Relaxed point defects in YZr10Hf2C8O8 (C2/m)

Each is one defect in a periodic cell, named by the atoms that it adds and removes. Nearby atoms may have rearranged, and its site needn't be the most stable one. Unless it was free, the lattice is the bulk crystal's, which may come from another functional.

One interstitial He atom (C24HeHf6O24Y3Zr30), relaxed in r2SCAN with the lattice free:
88
Lattice="1.8974 0.0011 -10.8477 -5.6829 9.8454 0.0003 0.003 19.6924 -0.0015" pbc="T T T"
O 1.041 1.523 -9.309
O 1.037 5.072 -9.31
O 1.04 8.086 -9.31
O -2.035 9.864 -9.299
O 1.041 11.639 -9.311
O 1.041 14.652 -9.311
O -2.05 16.418 -9.293
O 1.056 18.209 -9.304
O -2.037 22.991 -9.3
O -1.896 6.58 -9.111
O -1.895 13.144 -9.112
O -1.896 19.711 -9.106
Zr 0.005 3.298 -8.176
Zr 0.006 9.862 -8.177
Zr 0.008 16.424 -8.17
Zr -0.021 6.58 -8.092
Zr -2.818 8.196 -8.089
Zr -2.816 11.53 -8.088
Zr -0.019 13.144 -8.095
Zr -2.817 14.759 -8.09
Zr -2.817 18.092 -8.089
Zr -0.016 19.709 -8.093
Zr -2.815 21.323 -8.09
Zr -2.815 24.658 -8.091
C -0.91 4.907 -6.834
C -0.908 8.254 -6.833
C -3.787 9.863 -6.771
C -0.909 11.472 -6.834
C -3.822 13.143 -6.817
C -0.908 14.817 -6.834
C -3.789 16.426 -6.771
C -0.907 18.035 -6.834
C -3.82 19.709 -6.818
C -0.907 21.382 -6.835
C -3.787 22.991 -6.773
C -3.819 26.272 -6.818
Zr -1.883 9.863 -5.452
Zr -1.882 16.427 -5.452
Zr -1.881 22.991 -5.453
Zr -1.885 6.58 -5.404
Hf -4.726 11.506 -5.428
Zr -1.883 13.144 -5.404
Hf -4.725 14.782 -5.429
Hf -4.724 18.07 -5.429
Zr -1.882 19.709 -5.406
Hf -4.724 21.347 -5.43
Hf -4.723 24.633 -5.428
Hf -4.723 27.911 -5.428
C 0.02 6.58 -4.086
C 0.022 13.144 -4.085
C 0.024 19.71 -4.087
C 0.054 3.3 -4.04
C -2.86 8.189 -4.023
C 0.054 9.863 -4.04
C -2.857 11.535 -4.022
C -2.858 14.753 -4.023
C 0.056 16.427 -4.04
C -2.857 18.1 -4.024
C -2.856 21.318 -4.024
C -2.856 24.663 -4.024
Zr -0.951 4.913 -2.769
Zr -0.95 8.247 -2.767
Zr -3.746 9.863 -2.764
Zr -0.95 11.478 -2.767
Zr -0.949 14.812 -2.768
Zr -3.749 16.426 -2.765
Zr -0.947 18.043 -2.769
Zr -0.948 21.376 -2.768
Zr -3.745 22.991 -2.763
Zr -3.772 13.145 -2.68
Zr -3.773 19.712 -2.688
Zr -3.77 26.273 -2.681
O -1.868 16.424 -1.752
O -1.872 9.863 -1.745
O -1.869 22.992 -1.746
O -1.733 6.579 -1.558
O -1.727 13.145 -1.557
O -4.821 17.926 -1.554
O -1.715 19.717 -1.565
O -4.804 11.371 -1.547
O -4.808 14.92 -1.547
O -4.806 21.483 -1.547
O -4.806 24.496 -1.547
O -4.804 28.049 -1.548
Y -0.001 6.574 -0.005
Y -5.664 9.868 -0.004
He -2.831 18.067 -0.005
Y -5.672 22.99 -0.005
